Relaxed structures from a DFT study of Ru on Cu's site in Cu (Fm-3m)

They can include metastable forms and reference structures, such as a clean host or a free molecule. Learned potentials proposed many of the starting structures, and made any amorphous part.

A periodic cell (Cu215Ru), relaxed in r2SCAN:
216
Lattice="0 10.7276 10.7276 10.7276 0 10.7276 10.7276 10.7276 0" pbc="T T T"
Ru 0 0 0
Cu 1.807 1.807 0
Cu 3.581 3.581 0
Cu 5.364 5.364 0
Cu 7.146 7.146 0
Cu 8.92 8.92 0
Cu 1.807 0 1.807
Cu 0 1.807 1.807
Cu 3.582 1.792 1.792
Cu 1.792 3.582 1.792
Cu 5.366 3.577 1.789
Cu 3.577 5.366 1.789
Cu 7.151 5.362 1.789
Cu 8.936 7.146 1.792
Cu 5.362 7.151 1.789
Cu 7.146 8.936 1.792
Cu 10.728 8.92 1.807
Cu 8.92 10.728 1.807
Cu 3.581 0 3.581
Cu 1.792 1.792 3.582
Cu 5.366 1.789 3.577
Cu 0 3.581 3.581
Cu 3.578 3.578 3.578
Cu 7.152 3.575 3.575
Cu 1.789 5.366 3.577
Cu 5.364 5.364 3.576
Cu 8.939 5.362 3.577
Cu 7.15 7.15 3.578
Cu 10.728 7.146 3.581
Cu 3.575 7.152 3.575
Cu 5.362 8.939 3.577
Cu 8.936 8.936 3.582
Cu 12.52 8.936 3.582
Cu 7.146 10.728 3.581
Cu 10.728 10.728 3.577
Cu 8.936 12.52 3.582
Cu 5.364 0 5.364
Cu 3.577 1.789 5.366
Cu 7.151 1.789 5.362
Cu 1.789 3.577 5.366
Cu 5.364 3.576 5.364
Cu 8.939 3.577 5.362
Cu 0 5.364 5.364
Cu 3.576 5.364 5.364
Cu 7.151 5.364 5.364
Cu 10.728 5.364 5.364
Cu 1.789 7.151 5.362
Cu 5.364 7.151 5.364
Cu 8.939 7.151 5.366
Cu 12.517 7.151 5.366
Cu 3.577 8.939 5.362
Cu 7.151 8.939 5.366
Cu 10.728 8.939 5.363
Cu 14.304 8.939 5.366
Cu 5.364 10.728 5.364
Cu 8.939 10.728 5.363
Cu 12.516 10.728 5.363
Cu 7.151 12.517 5.366
Cu 10.728 12.516 5.363
Cu 8.939 14.304 5.366
Cu 7.146 0 7.146
Cu 8.936 1.792 7.146
Cu 7.15 3.578 7.15
Cu 10.728 3.581 7.146
Cu 0 7.146 7.146
Cu 3.578 7.15 7.15
Cu 1.792 8.936 7.146
Cu 3.581 10.728 7.146
Cu 5.362 1.789 7.151
Cu 3.575 3.575 7.152
Cu 1.789 5.362 7.151
Cu 5.364 5.364 7.151
Cu 8.939 5.366 7.151
Cu 12.517 5.366 7.151
Cu 7.152 7.152 7.152
Cu 10.728 7.152 7.152
Cu 14.303 7.152 7.152
Cu 5.366 8.939 7.151
Cu 8.94 8.94 7.152
Cu 12.515 8.94 7.152
Cu 16.09 8.939 7.151
Cu 7.152 10.728 7.152
Cu 10.728 10.728 7.151
Cu 14.304 10.728 7.152
Cu 5.366 12.517 7.151
Cu 8.94 12.515 7.152
Cu 12.515 12.515 7.152
Cu 7.152 14.303 7.152
Cu 10.728 14.304 7.152
Cu 8.939 16.09 7.151
Cu 8.92 0 8.92
Cu 7.146 1.792 8.936
Cu 10.728 1.807 8.92
Cu 5.362 3.577 8.939
Cu 8.936 3.582 8.936
Cu 12.52 3.582 8.936
Cu 3.577 5.362 8.939
Cu 7.151 5.366 8.939
Cu 10.728 5.363 8.939
Cu 14.304 5.366 8.939
Cu 1.792 7.146 8.936
Cu 5.366 7.151 8.939
Cu 8.94 7.152 8.94
Cu 12.515 7.152 8.94
Cu 16.09 7.151 8.939
Cu 0 8.92 8.92
Cu 3.582 8.936 8.936
Cu 7.152 8.94 8.94
Cu 10.728 8.94 8.94
Cu 14.303 8.94 8.94
Cu 17.873 8.936 8.936
Cu 1.807 10.728 8.92
Cu 5.363 10.728 8.939
Cu 8.94 10.728 8.94
Cu 12.515 10.728 8.94
Cu 16.092 10.728 8.939
Cu 3.582 12.52 8.936
Cu 7.152 12.515 8.94
Cu 10.728 12.515 8.94
Cu 14.303 12.515 8.94
Cu 5.366 14.304 8.939
Cu 8.94 14.303 8.94
Cu 12.515 14.303 8.94
Cu 7.151 16.09 8.939
Cu 10.728 16.092 8.939
Cu 8.936 17.873 8.936
Cu 8.92 1.807 10.728
Cu 7.146 3.581 10.728
Cu 10.728 3.577 10.728
Cu 5.364 5.364 10.728
Cu 8.939 5.363 10.728
Cu 12.516 5.363 10.728
Cu 3.581 7.146 10.728
Cu 7.152 7.152 10.728
Cu 10.728 7.151 10.728
Cu 14.304 7.152 10.728
Cu 1.807 8.92 10.728
Cu 5.363 8.939 10.728
Cu 8.94 8.94 10.728
Cu 12.515 8.94 10.728
Cu 16.092 8.939 10.728
Cu 3.577 10.728 10.728
Cu 7.151 10.728 10.728
Cu 10.728 10.728 10.728
Cu 14.304 10.728 10.728
Cu 17.878 10.728 10.728
Cu 5.363 12.516 10.728
Cu 8.94 12.515 10.728
Cu 12.515 12.515 10.728
Cu 16.092 12.516 10.728
Cu 7.152 14.304 10.728
Cu 10.728 14.304 10.728
Cu 14.304 14.304 10.728
Cu 8.939 16.092 10.728
Cu 12.516 16.092 10.728
Cu 10.728 17.878 10.728
Cu 8.936 3.582 12.52
Cu 7.151 5.366 12.517
Cu 10.728 5.363 12.516
Cu 5.366 7.151 12.517
Cu 8.94 7.152 12.515
Cu 12.515 7.152 12.515
Cu 3.582 8.936 12.52
Cu 7.152 8.94 12.515
Cu 10.728 8.94 12.515
Cu 14.303 8.94 12.515
Cu 5.363 10.728 12.516
Cu 8.94 10.728 12.515
Cu 12.515 10.728 12.515
Cu 16.092 10.728 12.516
Cu 7.152 12.515 12.515
Cu 10.728 12.515 12.515
Cu 14.303 12.515 12.515
Cu 17.873 12.52 12.52
Cu 8.94 14.303 12.515
Cu 12.515 14.303 12.515
Cu 16.09 14.304 12.517
Cu 10.728 16.092 12.516
Cu 14.304 16.09 12.517
Cu 12.52 17.873 12.52
Cu 8.939 5.366 14.304
Cu 7.152 7.152 14.303
Cu 10.728 7.152 14.304
Cu 5.366 8.939 14.304
Cu 8.94 8.94 14.303
Cu 12.515 8.94 14.303
Cu 7.152 10.728 14.304
Cu 10.728 10.728 14.304
Cu 14.304 10.728 14.304
Cu 8.94 12.515 14.303
Cu 12.515 12.515 14.303
Cu 16.09 12.517 14.304
Cu 10.728 14.304 14.304
Cu 14.303 14.303 14.303
Cu 17.877 14.306 14.306
Cu 12.517 16.09 14.304
Cu 16.091 16.091 14.304
Cu 14.306 17.877 14.306
Cu 8.939 7.151 16.09
Cu 7.151 8.939 16.09
Cu 10.728 8.939 16.092
Cu 8.939 10.728 16.092
Cu 12.516 10.728 16.092
Cu 10.728 12.516 16.092
Cu 14.304 12.517 16.09
Cu 12.517 14.304 16.09
Cu 16.091 14.304 16.091
Cu 14.304 16.091 16.091
Cu 17.879 16.091 16.091
Cu 16.091 17.879 16.091
Cu 8.936 8.936 17.873
Cu 10.728 10.728 17.878
Cu 12.52 12.52 17.873
Cu 14.306 14.306 17.877
Cu 16.091 16.091 17.879
Cu 17.877 17.877 17.877
